Relaxed structures from a DFT study of the intrinsic stacking fault on (111) in a random zinc-blende Cd0.917Zn0.083Te alloy

They can include metastable forms and reference structures, such as a clean host or a free molecule. Learned potentials proposed many of the starting structures, and made any amorphous part.

The alloy (Cd66Te72Zn6), relaxed in r2SCAN:
144
Lattice="13.8299 -7.9847 0 0 15.9694 0 2.305 1.3308 22.6031" pbc="T T T"
Cd 6.901 1.349 0.391
Cd 9.236 -2.674 0.471
Cd 13.862 -2.612 0.483
Cd 2.314 1.321 0.475
Cd 11.559 1.33 0.489
Cd 9.155 5.327 0.496
Cd 13.853 5.286 0.466
Cd 4.646 5.376 0.488
Zn 2.311 9.334 0.462
Cd 6.873 9.292 0.498
Cd 11.544 9.307 0.454
Cd 4.582 13.258 0.467
Te 2.317 9.335 3.14
Te 6.909 1.339 3.232
Te 9.221 -2.705 3.303
Te 13.853 -2.641 3.314
Te 2.332 1.344 3.307
Te 11.498 1.342 3.322
Te 13.808 5.338 3.297
Te 4.759 5.403 3.337
Te 9.068 5.396 3.345
Te 6.914 9.176 3.334
Te 11.517 9.323 3.292
Te 4.604 13.267 3.299
Cd 13.835 -5.32 4.24
Cd 6.914 -1.328 4.188
Cd 4.644 2.705 4.241
Cd 9.177 2.699 4.246
Cd 13.852 2.654 4.201
Cd 11.466 6.65 4.225
Cd 2.367 6.691 4.185
Cd 4.626 10.586 4.247
Cd 11.514 -1.337 4.265
Zn 6.911 6.684 4.274
Cd 9.18 10.599 4.284
Cd 2.307 14.636 4.254
Te 6.915 -1.319 7.026
Te 13.868 2.648 7.045
Te 2.31 6.66 7.032
Te 6.912 6.796 6.966
Te 13.805 -5.339 7.076
Te 11.476 -1.361 7.102
Te 4.63 2.686 7.079
Te 9.199 2.681 7.083
Te 11.533 6.644 7.064
Te 4.727 10.583 7.099
Te 9.091 10.592 7.131
Te 2.341 14.615 7.091
Cd 13.83 -2.659 7.999
Cd 2.314 1.333 8.009
Cd 11.533 1.336 7.991
Cd 13.845 5.31 8.028
Cd 4.653 5.377 7.985
Cd 9.171 5.377 7.975
Cd 2.355 9.313 8.018
Zn 6.908 9.293 7.956
Cd 11.47 9.311 8.014
Cd 4.663 13.277 8.036
Cd 9.152 -2.687 8.084
Cd 6.911 1.312 8.058
Te 6.907 9.29 10.645
Te 13.803 -2.644 10.836
Te 2.311 1.34 10.847
Te 11.533 1.34 10.831
Te 4.619 5.279 10.834
Te 9.208 5.308 10.816
Te 11.495 9.337 10.849
Te 9.065 -2.59 10.933
Te 6.914 1.183 10.899
Te 13.87 5.347 10.87
Te 2.317 9.331 10.852
Te 4.739 13.372 10.882
Cd 6.908 6.673 11.748
Cd 4.663 10.659 11.728
Cd 13.825 -5.313 11.777
Zn 6.883 -1.321 11.823
Cd 11.473 -1.329 11.78
Cd 4.643 2.612 11.832
Cd 9.197 2.634 11.767
Cd 13.829 2.676 11.81
Cd 2.314 6.647 11.771
Cd 11.515 6.655 11.775
Cd 9.149 10.653 11.751
Cd 2.377 14.649 11.814
Te 6.794 -1.265 14.506
Te 13.834 -5.32 14.607
Te 11.506 -1.325 14.612
Te 9.225 2.666 14.599
Te 13.832 2.689 14.644
Te 2.306 6.625 14.605
Te 6.91 6.64 14.584
Te 11.542 6.67 14.611
Te 4.616 10.639 14.567
Te 9.181 10.628 14.595
Te 4.638 2.527 14.678
Te 2.442 14.711 14.654
Cd 11.502 -4.004 15.528
Zn 4.641 -0.013 15.514
Cd 9.153 -0.016 15.501
Cd 4.608 7.981 15.539
Cd 13.88 7.979 15.54
Cd 2.336 12.013 15.542
Cd 6.893 12.037 15.503
Cd 13.836 0.002 15.56
Cd 2.341 3.952 15.556
Cd 6.917 3.978 15.577
Cd 11.508 4.015 15.593
Cd 9.209 7.963 15.591
Te 4.649 -0.02 18.199
Te 9.214 -0.019 18.338
Te 6.917 11.963 18.341
Te 11.525 -4.023 18.364
Te 13.83 0.023 18.395
Te 2.351 3.999 18.386
Te 7.037 4.062 18.419
Te 11.387 4.067 18.432
Te 9.196 7.855 18.435
Te 4.601 7.989 18.37
Te 13.837 7.982 18.371
Te 2.268 11.996 18.378
Cd 9.221 -2.678 19.312
Cd 13.837 -2.668 19.299
Cd 2.36 1.303 19.256
Cd 6.911 1.346 19.258
Cd 11.495 1.361 19.298
Cd 4.67 5.331 19.34
Zn 9.208 5.333 19.316
Cd 13.769 5.323 19.339
Cd 6.913 9.303 19.335
Cd 11.5 9.272 19.309
Cd 4.61 13.311 19.294
Cd 2.317 9.34 19.357
Te 9.195 5.343 21.989
Te 9.226 -2.68 22.145
Te 13.87 -2.648 22.133
Te 2.331 1.299 22.1
Te 6.9 1.287 22.096
Te 11.548 1.329 22.132
Te 11.506 9.323 22.14
Te 4.604 13.176 22.144
Te 4.643 5.335 22.173
Te 13.796 5.337 22.173
Te 2.428 9.401 22.197
Te 6.791 9.395 22.176

The alloy (Cd66Te72Zn6), relaxed in r2SCAN:
144
Lattice="13.8299 -7.9847 0 0 15.9694 0 -2.305 1.3308 22.6035" pbc="T T T"
Cd 11.55 -6.667 0.445
Cd 6.898 1.347 0.413
Zn 2.304 9.33 0.442
Cd 9.23 -2.665 0.478
Cd 2.311 1.32 0.456
Cd 11.566 1.333 0.492
Cd 9.157 5.325 0.476
Cd 0.036 5.371 0.489
Cd 4.631 5.374 0.486
Cd 6.863 9.294 0.529
Cd 0.02 13.26 0.469
Cd 4.586 13.255 0.465
Te 2.303 9.328 3.115
Te 11.539 -6.659 3.283
Te 9.218 -2.686 3.31
Te 2.331 1.344 3.285
Te 6.908 1.332 3.258
Te 11.517 1.351 3.325
Te 0.043 5.342 3.321
Te 4.736 5.399 3.335
Te 9.082 5.392 3.323
Te -0.026 13.299 3.301
Te 4.612 13.262 3.297
Te 6.897 9.177 3.369
Cd 6.904 -1.332 4.24
Cd 11.532 -1.333 4.247
Cd 0.017 2.661 4.247
Cd 4.632 2.701 4.245
Cd 9.189 2.702 4.235
Cd 11.472 6.642 4.234
Cd 2.366 6.714 4.221
Zn 6.912 6.652 4.24
Cd 0.043 10.625 4.249
Cd 9.202 10.601 4.238
Cd 2.305 14.634 4.208
Cd 4.582 10.585 4.252
Te 6.928 6.647 6.917
Te 2.304 -1.322 7.041
Te 6.864 -1.355 7.083
Te 11.523 -1.337 7.083
Te 0.017 2.683 7.084
Te 4.592 2.688 7.082
Te 9.24 2.657 7.071
Te 11.556 6.627 7.075
Te 2.304 6.813 7.078
Te 0.134 10.581 7.101
Te 4.47 10.591 7.105
Te 9.194 10.628 7.074
Cd 9.2 -2.665 8.011
Cd 6.911 1.331 8.005
Cd 11.576 1.339 8.007
Cd 9.211 5.336 8.005
Cd 0.037 5.361 8.024
Cd 4.604 5.39 7.96
Zn 2.308 9.316 8.007
Cd 6.85 9.289 7.961
Cd 11.531 9.31 8.008
Cd 0.046 13.273 8.036
Cd 2.303 1.315 8.056
Cd 4.551 13.279 8.074
Te 2.299 9.307 10.682
Te 11.53 -6.643 10.844
Te 9.185 -2.647 10.845
Te 6.922 1.335 10.841
Te 11.538 1.353 10.846
Te 4.618 5.31 10.804
Te 9.251 5.358 10.849
Te 6.881 9.327 10.807
Te 2.307 1.186 10.898
Te 0.01 5.278 10.865
Te 0.123 13.378 10.882
Te 4.457 13.378 10.925
Cd 2.317 6.671 11.741
Cd 0.044 10.672 11.741
Cd 6.857 -1.333 11.79
Cd 11.526 -1.331 11.771
Cd 0.033 2.606 11.841
Cd 4.589 2.638 11.766
Cd 9.219 2.686 11.797
Cd 6.908 6.664 11.786
Cd 11.587 6.667 11.809
Cd 9.202 10.645 11.763
Cd 4.56 10.656 11.757
Zn 2.275 14.649 11.818
Te 2.184 14.704 14.502
Te 9.219 -5.322 14.595
Te 11.521 -1.356 14.606
Te 6.894 -1.324 14.62
Te 4.613 2.668 14.598
Te 9.22 2.695 14.634
Te 2.305 6.639 14.58
Te 6.932 6.673 14.617
Te 11.659 6.727 14.65
Te 0.005 10.643 14.575
Te 4.58 10.629 14.6
Te 0.026 2.525 14.684
Cd 11.553 -4.033 15.549
Zn 0.031 -0.017 15.512
Cd 4.54 -0.014 15.504
Cd 11.552 4.03 15.541
Cd 0.001 7.979 15.532
Cd 9.271 7.983 15.543
Cd 2.288 12.038 15.502
Cd 6.897 11.967 15.536
Cd 9.222 0.01 15.559
Cd 2.306 3.979 15.577
Cd 6.896 4.014 15.592
Cd 4.598 7.964 15.598
Te 0.044 -0.022 18.196
Te 4.608 -0.02 18.342
Te 2.314 11.962 18.34
Te 11.568 -3.988 18.381
Te 9.218 0.025 18.395
Te 11.492 4.011 18.375
Te 2.429 4.06 18.418
Te 6.777 4.068 18.431
Te 4.59 7.853 18.442
Te -0.003 7.991 18.364
Te 9.225 7.984 18.372
Te 6.922 11.947 18.371
Cd 11.583 -6.684 19.251
Cd 9.232 -2.664 19.31
Cd 2.306 1.345 19.259
Cd 6.886 1.364 19.304
Cd 11.538 1.352 19.348
Cd 0.059 5.331 19.326
Zn 4.598 5.33 19.323
Cd 9.162 5.322 19.328
Cd 2.308 9.303 19.335
Cd 6.889 9.275 19.319
Cd 0.004 13.31 19.292
Cd 4.616 13.29 19.318
Te 4.577 5.338 21.996
Te 9.257 -2.645 22.144
Te 2.292 1.285 22.097
Te 6.938 1.338 22.139
Te 11.55 9.272 22.094
Te -0.004 13.176 22.14
Te 0.026 5.334 22.159
Te 9.186 5.333 22.161
Te 6.887 9.33 22.151
Te -2.187 9.395 22.187
Te 2.182 9.394 22.177
Te 4.619 13.284 22.151

The alloy (Cd66Te72Zn6), relaxed in r2SCAN:
144
Lattice="13.8299 -7.9847 0 0 15.9694 0 0 -2.6616 22.6022" pbc="T T T"
Cd 11.55 -6.667 0.445
Cd 6.894 1.348 0.418
Cd 9.229 -2.671 0.484
Cd 2.317 1.318 0.478
Cd 11.558 1.329 0.477
Cd 9.15 5.325 0.496
Cd 0.036 5.371 0.492
Cd 4.636 5.37 0.457
Zn 2.3 9.32 0.452
Cd 6.873 9.277 0.521
Cd 0.022 13.265 0.474
Cd 4.583 13.261 0.454
Te 2.299 9.309 3.129
Te 11.531 -6.652 3.282
Te 4.607 -2.686 3.284
Te 9.217 -2.694 3.318
Te 2.339 1.347 3.31
Te 6.896 1.339 3.262
Te 11.501 1.346 3.307
Te 0.042 5.346 3.324
Te 13.806 5.332 3.306
Te 4.742 5.394 3.303
Te 9.061 5.396 3.345
Te 6.914 9.15 3.36
Cd 2.307 -1.333 4.249
Cd 6.906 -1.328 4.234
Cd 11.528 -1.33 4.249
Cd 0.011 2.663 4.24
Cd 9.184 2.699 4.233
Cd 11.461 6.648 4.227
Cd 2.384 6.683 4.229
Cd 0.024 10.629 4.21
Cd 4.606 10.59 4.172
Cd 9.192 -5.375 4.258
Cd 4.633 2.724 4.267
Zn 6.88 6.641 4.283
Te 6.787 6.601 6.978
Te 4.602 10.651 7.011
Te 9.17 -5.356 7.097
Te 13.827 -5.329 7.077
Te 2.322 -1.309 7.087
Te 6.895 -1.305 7.075
Te 11.549 -1.338 7.085
Te 9.23 2.658 7.069
Te 4.605 2.811 7.112
Te 2.435 6.608 7.087
Te 11.498 6.635 7.065
Te 0.05 10.614 7.055
Cd 11.511 -6.663 8.013
Cd 4.61 -2.685 8.044
Cd 9.212 -2.663 8.004
Cd 11.552 1.337 8.028
Cd 2.331 1.366 8.037
Cd 6.89 1.376 8.011
Cd 0.059 5.33 8.006
Zn 4.626 5.346 7.956
Cd 9.142 5.338 7.978
Cd 2.359 9.287 8.048
Cd 6.844 9.262 8.033
Cd 0.005 13.294 7.995
Te 4.619 5.327 10.644
Te 11.494 -6.638 10.846
Te 9.229 -2.655 10.841
Te 6.916 1.31 10.845
Te 0.023 5.344 10.845
Te 9.178 5.354 10.819
Te 0.003 13.317 10.835
Te 4.612 -2.81 10.889
Te 2.313 1.286 10.875
Te 11.57 1.363 10.87
Te 2.43 9.388 10.888
Te 6.759 9.384 10.893
Cd 4.614 2.699 11.734
Cd 2.364 6.676 11.731
Cd 9.156 -5.328 11.775
Cd 2.338 -1.393 11.837
Cd 6.892 -1.369 11.78
Cd 11.532 -1.314 11.801
Cd 0 2.664 11.778
Cd 9.22 2.68 11.774
Cd 6.855 6.678 11.766
Cd 11.511 6.656 11.766
Cd 0.07 10.666 11.821
Zn 4.586 10.654 11.812
Te 4.493 10.711 14.498
Te 9.196 -5.32 14.608
Te 13.826 -5.348 14.611
Te 6.919 -1.33 14.609
Te 11.527 -1.302 14.637
Te 4.607 2.654 14.575
Te 9.241 2.683 14.611
Te 2.313 6.649 14.568
Te 6.881 6.64 14.604
Te 11.527 6.654 14.598
Te 2.333 -1.469 14.681
Te 0.139 10.72 14.659
Cd 6.847 -4.013 15.509
Cd 0.031 -0.042 15.549
Cd 2.304 3.989 15.535
Cd 11.578 3.989 15.545
Cd 0.031 8.02 15.54
Cd 4.589 8.048 15.505
Cd 9.204 7.975 15.535
Zn 2.342 11.961 15.515
Cd 11.522 -3.988 15.558
Cd 4.61 -0.007 15.569
Cd 9.205 0.025 15.588
Cd 6.905 3.971 15.593
Te 2.35 11.956 18.199
Te 6.91 -4.014 18.345
Te 4.616 7.976 18.342
Te 11.519 -3.966 18.394
Te 0.041 0.006 18.381
Te 13.795 0.021 18.376
Te 4.733 0.075 18.412
Te 9.085 0.077 18.428
Te 6.894 3.863 18.436
Te 2.3 4 18.365
Te 11.535 3.994 18.374
Te 9.225 7.957 18.37
Cd 11.535 -6.655 19.309
Cd 4.61 -2.639 19.254
Cd 9.187 -2.627 19.303
Cd 2.362 1.339 19.327
Zn 6.906 1.339 19.314
Cd 11.465 1.334 19.337
Cd 0.01 5.346 19.344
Cd 4.611 5.314 19.33
Cd 9.196 5.282 19.312
Cd 2.305 9.318 19.299
Cd 6.92 9.296 19.324
Cd 0.062 13.281 19.256
Te 6.89 1.342 21.987
Te 11.562 -6.637 22.143
Te 4.596 -2.702 22.091
Te 9.233 -2.662 22.138
Te 9.201 5.328 22.143
Te 2.298 9.177 22.148
Te 0.032 13.268 22.1
Te 2.328 1.335 22.16
Te 11.489 1.345 22.171
Te 0.116 5.399 22.183
Te 4.486 5.403 22.171
Te 6.922 9.283 22.158

The alloy (Cd66Te72Zn6), relaxed in r2SCAN:
144
Lattice="13.8299 -7.9847 0 0 15.9694 0 -2.305 1.3308 22.6022" pbc="T T T"
Cd 11.553 -6.664 0.434
Cd 6.899 1.343 0.401
Cd 9.235 -2.664 0.477
Cd 2.312 1.316 0.457
Cd 11.56 1.331 0.482
Cd 9.146 5.331 0.509
Cd 0.04 5.374 0.499
Cd 4.639 5.37 0.479
Zn 2.304 9.329 0.453
Cd 6.869 9.289 0.524
Cd 0.018 13.266 0.456
Cd 4.587 13.251 0.477
Te 2.301 9.327 3.128
Te 6.907 1.333 3.243
Te 11.535 -6.651 3.27
Te 9.217 -2.679 3.31
Te 2.327 1.342 3.288
Te 11.5 1.348 3.313
Te 0.043 5.35 3.333
Te 4.744 5.391 3.327
Te -0.035 13.32 3.286
Te 4.611 13.259 3.311
Te 9.056 5.407 3.359
Te 6.906 9.176 3.363
Cd 6.904 -1.322 4.234
Cd 0.008 2.663 4.236
Cd 4.633 2.696 4.233
Cd 9.182 2.704 4.229
Cd 2.383 6.7 4.216
Cd 11.463 6.654 4.227
Cd 0.022 10.641 4.202
Cd 4.595 10.576 4.246
Cd 9.203 10.607 4.23
Cd 2.301 14.632 4.212
Cd 11.527 -1.329 4.255
Zn 6.882 6.671 4.281
Te 6.792 6.728 6.966
Te 0.021 10.655 7.042
Te 2.308 14.606 7.041
Te 9.227 -5.324 7.061
Te 6.894 -1.344 7.072
Te 11.55 -1.322 7.087
Te 4.611 2.641 7.066
Te 0.025 2.665 7.068
Te 9.197 2.678 7.061
Te 2.437 6.734 7.067
Te 11.509 6.67 7.062
Te 4.583 10.507 7.094
Cd 11.54 -3.998 8.024
Cd 0.02 -0.012 8.017
Cd 9.212 0.002 8.013
Cd 2.33 4.041 7.987
Cd 11.529 3.994 7.992
Cd 6.889 4.06 7.967
Cd 0.059 7.991 7.998
Zn 4.626 7.979 7.954
Cd 9.156 7.967 7.979
Cd 6.88 11.935 7.981
Cd 4.581 -0.023 8.056
Cd 2.326 11.96 8.057
Te 4.62 8.005 10.644
Te 2.291 3.999 10.827
Te 6.888 3.99 10.809
Te 11.516 3.999 10.833
Te 0.012 8.015 10.834
Te 9.245 7.955 10.823
Te 6.915 11.967 10.82
Te 11.568 -4.021 10.861
Te 0.123 -0.068 10.861
Te 4.468 -0.076 10.901
Te 9.19 -0.004 10.851
Te 2.311 12.128 10.901
Cd 2.348 6.68 11.732
Cd 6.885 6.67 11.744
Cd 4.589 10.639 11.743
Cd 6.861 -1.338 11.781
Cd 11.528 -1.331 11.773
Cd 0.038 2.6 11.836
Cd 4.585 2.634 11.761
Cd 9.201 2.674 11.791
Cd 11.586 6.662 11.802
Cd 9.228 10.63 11.76
Cd 0.02 10.691 11.776
Zn 2.277 14.651 11.813
Te 2.183 14.7 14.502
Te 9.227 -5.319 14.597
Te 11.528 -1.353 14.609
Te 6.898 -1.329 14.617
Te 4.617 2.656 14.598
Te 9.214 2.699 14.632
Te 2.315 6.632 14.577
Te 6.919 6.679 14.585
Te 11.655 6.733 14.647
Te 4.589 10.62 14.594
Te -0.01 10.651 14.61
Te 0.032 2.52 14.683
Cd 11.562 -4.032 15.547
Cd 4.543 -0.026 15.506
Cd 0.013 7.977 15.533
Cd 9.258 7.982 15.529
Cd 2.297 12.03 15.499
Cd 6.9 11.963 15.538
Zn 0.03 15.949 15.514
Cd 9.225 0.013 15.555
Cd 2.314 3.973 15.577
Cd 6.89 4.025 15.581
Cd 11.535 4.043 15.558
Cd 4.599 7.962 15.606
Te 0.041 -0.024 18.196
Te 4.605 -0.022 18.342
Te 2.316 11.964 18.34
Te 11.568 -3.985 18.379
Te 9.219 0.028 18.391
Te 11.482 4.018 18.391
Te 2.427 4.059 18.419
Te 6.775 4.073 18.421
Te 4.587 7.854 18.445
Te -0.002 7.989 18.366
Te 9.22 7.983 18.361
Te 6.922 11.949 18.374
Cd 11.578 -6.684 19.238
Cd 9.233 -2.66 19.306
Cd 2.302 1.344 19.259
Cd 6.884 1.367 19.291
Cd 11.539 1.353 19.348
Cd 0.058 5.33 19.332
Zn 4.598 5.33 19.32
Cd 9.15 5.329 19.341
Cd 2.305 9.306 19.338
Cd 6.89 9.274 19.317
Cd 0.005 13.307 19.295
Cd 4.616 13.29 19.324
Te 4.585 5.337 21.993
Te 9.263 -2.64 22.141
Te 2.292 1.278 22.097
Te 6.937 1.334 22.125
Te 6.891 9.325 22.148
Te 11.552 9.275 22.08
Te -0.003 13.174 22.145
Te 0.027 5.332 22.164
Te 9.174 5.34 22.174
Te -2.185 9.395 22.188
Te 2.183 9.394 22.179
Te 4.621 13.283 22.157

The alloy (Cd66Te72Zn6), relaxed in r2SCAN:
144
Lattice="13.8299 -7.9847 0 0 15.9694 0 0 -2.6616 22.6006" pbc="T T T"
Cd 11.554 -6.662 0.443
Cd 6.9 1.345 0.404
Zn 2.302 9.328 0.448
Cd 9.235 -2.664 0.472
Cd 2.311 1.317 0.465
Cd 11.554 1.334 0.475
Cd 9.144 5.333 0.515
Cd 0.044 5.378 0.507
Cd 4.637 5.376 0.477
Cd 6.873 9.287 0.513
Cd 0.016 13.272 0.461
Cd 4.583 13.256 0.48
Te 2.3 9.322 3.123
Te 6.91 1.324 3.247
Te 11.535 -6.651 3.281
Te 4.607 -2.706 3.313
Te 9.226 -2.683 3.304
Te 2.325 1.335 3.297
Te 11.495 1.348 3.306
Te 13.795 5.338 3.291
Te 0.056 5.352 3.342
Te 4.742 5.396 3.325
Te 9.051 5.405 3.366
Te 6.918 9.169 3.352
Cd 9.201 -5.36 4.239
Cd 2.298 -1.341 4.24
Cd 6.912 -1.336 4.232
Cd 11.533 -1.328 4.246
Cd 0.01 2.665 4.245
Cd 4.635 2.699 4.217
Cd 9.18 2.703 4.235
Cd 2.391 6.708 4.24
Cd 11.459 6.651 4.229
Cd 0.019 10.638 4.186
Cd 4.606 10.571 4.209
Zn 6.874 6.672 4.29
Te 4.612 2.659 7.047
Te 6.775 6.738 6.978
Te 0.017 10.651 7.025
Te 9.209 -5.312 7.072
Te 2.304 -1.368 7.071
Te 6.908 -1.369 7.07
Te 11.554 -1.313 7.076
Te 0.022 2.678 7.078
Te 9.195 2.681 7.068
Te 11.499 6.665 7.064
Te 2.448 6.754 7.095
Te 4.602 10.503 7.053
Cd 6.859 -4.047 8.033
Cd 11.528 -3.985 8.016
Cd 0.002 -0.004 8.018
Cd 4.605 -0.009 8.005
Cd 9.215 -0.001 8.005
Cd 11.534 3.988 7.996
Cd 2.335 4.052 7.988
Cd 6.888 4.068 7.97
Cd 0.056 7.998 8.007
Zn 4.629 8.015 7.999
Cd 9.145 7.972 7.965
Cd 2.344 11.924 8.014
Te 4.624 8.134 10.71
Te 4.595 0.004 10.841
Te 9.19 -0.015 10.841
Te 13.822 0.008 10.843
Te 2.308 4.03 10.827
Te 6.909 4.035 10.812
Te 11.566 3.967 10.838
Te 9.21 7.968 10.806
Te 6.772 -4.076 10.884
Te 11.493 -3.999 10.852
Te 0.041 -0.027 10.858
Te 2.43 11.906 10.854
Cd 2.363 6.721 11.726
Zn 4.584 10.623 11.748
Cd 9.164 -5.34 11.768
Cd 2.34 -1.395 11.835
Cd 6.882 -1.374 11.776
Cd 11.511 -1.327 11.804
Cd 0.001 2.664 11.771
Cd 4.614 2.679 11.77
Cd 9.214 2.672 11.765
Cd 11.527 6.646 11.762
Cd 6.861 6.707 11.766
Cd 0.071 10.653 11.811
Te 4.487 10.688 14.455
Te 9.202 -5.321 14.606
Te 6.919 -1.344 14.61
Te 11.525 -1.298 14.643
Te 0.004 2.637 14.608
Te 4.607 2.63 14.608
Te 9.233 2.681 14.606
Te 2.31 6.663 14.57
Te 6.884 6.652 14.608
Te 11.528 6.66 14.599
Te 2.335 -1.481 14.681
Te 0.132 10.721 14.653
Cd 6.835 -4.035 15.489
Cd 0.038 -0.043 15.547
Cd 2.309 3.999 15.531
Cd 11.57 3.992 15.538
Cd 0.028 8.026 15.548
Cd 4.589 8.048 15.517
Cd 9.208 7.98 15.545
Zn 2.347 11.944 15.499
Cd 11.529 -3.987 15.555
Cd 4.613 -0.033 15.591
Cd 9.198 0.024 15.589
Cd 6.903 3.977 15.589
Te 2.355 11.948 18.186
Te 6.906 -4.022 18.328
Te 4.616 7.972 18.349
Te 11.522 -3.971 18.39
Te 0.047 0.005 18.379
Te 13.791 0.021 18.383
Te 4.733 0.063 18.43
Te 9.081 0.076 18.428
Te 6.895 3.862 18.436
Te 2.299 4 18.364
Te 11.533 3.99 18.367
Te 9.229 7.955 18.379
Cd 0.065 13.275 19.236
Cd 11.543 -6.657 19.312
Cd 4.61 -2.655 19.261
Cd 9.184 -2.634 19.283
Cd 2.363 1.341 19.331
Zn 6.905 1.34 19.321
Cd 11.459 1.333 19.338
Cd 0.01 5.344 19.348
Cd 4.612 5.308 19.332
Cd 9.197 5.278 19.315
Cd 2.305 9.317 19.299
Cd 6.921 9.297 19.324
Te 6.889 1.348 21.995
Te 11.573 -6.631 22.146
Te 4.595 -2.711 22.099
Te 9.238 -2.659 22.118
Te 9.202 5.332 22.146
Te 2.298 9.185 22.148
Te 0.028 13.272 22.08
Te 2.332 1.341 22.165
Te 11.479 1.352 22.172
Te 0.116 5.404 22.187
Te 4.487 5.405 22.173
Te 6.922 9.294 22.157

The alloy (Cd66Te72Zn6), relaxed in r2SCAN:
144
Lattice="13.8299 -7.9847 0 0 15.9694 0 2.305 1.3308 22.6019" pbc="T T T"
Cd 6.9 1.345 0.391
Cd 11.548 9.305 0.443
Cd 9.236 -2.669 0.462
Cd 13.868 -2.608 0.508
Cd 2.308 1.314 0.464
Cd 11.552 1.332 0.477
Cd 9.146 5.327 0.512
Cd 13.846 5.288 0.464
Cd 4.636 5.373 0.475
Zn 2.306 9.33 0.457
Cd 6.868 9.288 0.519
Cd 4.579 13.251 0.478
Te 2.313 9.328 3.133
Te 6.911 1.336 3.232
Te 9.232 -2.685 3.293
Te 13.872 -2.628 3.343
Te 2.324 1.339 3.294
Te 11.495 1.349 3.307
Te 13.802 5.343 3.295
Te 4.743 5.395 3.323
Te 11.535 9.321 3.28
Te 4.604 13.259 3.312
Te 9.059 5.397 3.364
Te 6.912 9.171 3.358
Cd 13.841 -5.316 4.243
Cd 6.915 -1.329 4.188
Cd 4.634 2.699 4.217
Cd 9.18 2.696 4.247
Cd 13.851 2.654 4.18
Cd 2.384 6.702 4.225
Cd 11.462 6.652 4.227
Cd 9.198 10.609 4.236
Cd 2.305 14.637 4.247
Cd 11.523 -1.321 4.264
Zn 6.884 6.667 4.277
Cd 4.612 10.577 4.252
Te 6.912 -1.358 7.022
Te 4.612 2.647 7.048
Te 13.84 2.659 7.018
Te 6.789 6.721 6.961
Te 13.855 -5.305 7.075
Te 11.533 -1.307 7.096
Te 9.189 2.657 7.08
Te 2.435 6.737 7.078
Te 11.498 6.665 7.063
Te 4.614 10.511 7.1
Te 9.206 10.656 7.069
Te 2.316 14.617 7.078
Cd 11.527 -3.989 8.006
Cd 4.634 -0.017 8.018
Cd 13.882 0.007 8.004
Cd 2.342 4.042 8
Cd 11.525 3.984 7.981
Cd 6.885 4.056 7.971
Zn 4.631 7.98 7.954
Cd 9.145 7.972 7.968
Cd 13.831 7.984 8.016
Cd 2.324 11.936 8.009
Cd 6.883 11.966 8.039
Cd 9.183 -0.019 8.059
Te 4.629 8.006 10.643
Te 11.525 -4.004 10.84
Te 13.811 -0.007 10.841
Te 2.351 3.971 10.842
Te 6.901 4.004 10.813
Te 11.503 3.971 10.822
Te 9.203 8.006 10.811
Te 2.293 11.981 10.845
Te 4.736 -0.065 10.86
Te 9.078 -0.083 10.905
Te 13.864 7.962 10.855
Te 6.912 12.132 10.889
Cd 2.348 6.672 11.72
Cd 6.887 6.674 11.75
Cd 4.631 10.648 11.721
Cd 13.846 -5.325 11.774
Zn 6.882 -1.32 11.811
Cd 11.482 -1.336 11.782
Cd 4.649 2.608 11.823
Cd 9.188 2.629 11.761
Cd 13.814 2.661 11.804
Cd 11.511 6.65 11.765
Cd 9.187 10.673 11.788
Cd 2.376 14.647 11.812
Te 6.792 -1.271 14.501
Te 13.842 -5.315 14.609
Te 11.512 -1.322 14.618
Te 9.222 2.66 14.599
Te 13.826 2.696 14.641
Te 2.321 6.638 14.566
Te 6.898 6.63 14.589
Te 11.538 6.673 14.606
Te 4.602 10.631 14.567
Te 9.199 10.638 14.629
Te 4.641 2.517 14.672
Te 2.44 14.712 14.656
Zn 4.643 -0.02 15.515
Cd 9.151 -0.023 15.503
Cd 13.851 0.005 15.544
Cd 2.352 3.967 15.534
Cd 13.876 7.983 15.538
Cd 2.331 12.014 15.545
Cd 6.884 12.029 15.497
Cd 11.521 -3.994 15.553
Cd 6.915 3.969 15.582
Cd 11.5 4.018 15.59
Cd 4.607 7.981 15.555
Cd 9.201 7.96 15.588
Te 4.653 -0.021 18.197
Te 9.215 -0.023 18.339
Te 6.916 11.965 18.338
Te 11.535 -4.019 18.386
Te 13.837 0.023 18.382
Te 2.354 4.005 18.368
Te 7.038 4.059 18.423
Te 11.387 4.07 18.428
Te 9.196 7.853 18.434
Te 4.604 7.991 18.379
Te 13.834 7.985 18.368
Te 2.267 11.999 18.381
Cd 2.361 1.309 19.238
Cd 9.22 -2.681 19.319
Cd 13.851 -2.661 19.308
Cd 6.914 1.343 19.262
Cd 11.5 1.36 19.281
Cd 4.669 5.328 19.338
Zn 9.209 5.333 19.318
Cd 13.766 5.328 19.338
Cd 6.919 9.307 19.335
Cd 11.497 9.271 19.317
Cd 4.61 13.311 19.298
Cd 2.315 9.342 19.357
Te 9.192 5.34 21.99
Te 13.879 -2.643 22.141
Te 2.328 1.295 22.081
Te 6.898 1.278 22.099
Te 11.545 1.331 22.115
Te 11.5 9.321 22.149
Te 4.6 13.175 22.147
Te 9.224 -2.686 22.154
Te 4.633 5.331 22.17
Te 13.786 5.341 22.173
Te 2.422 9.397 22.196
Te 6.791 9.396 22.175
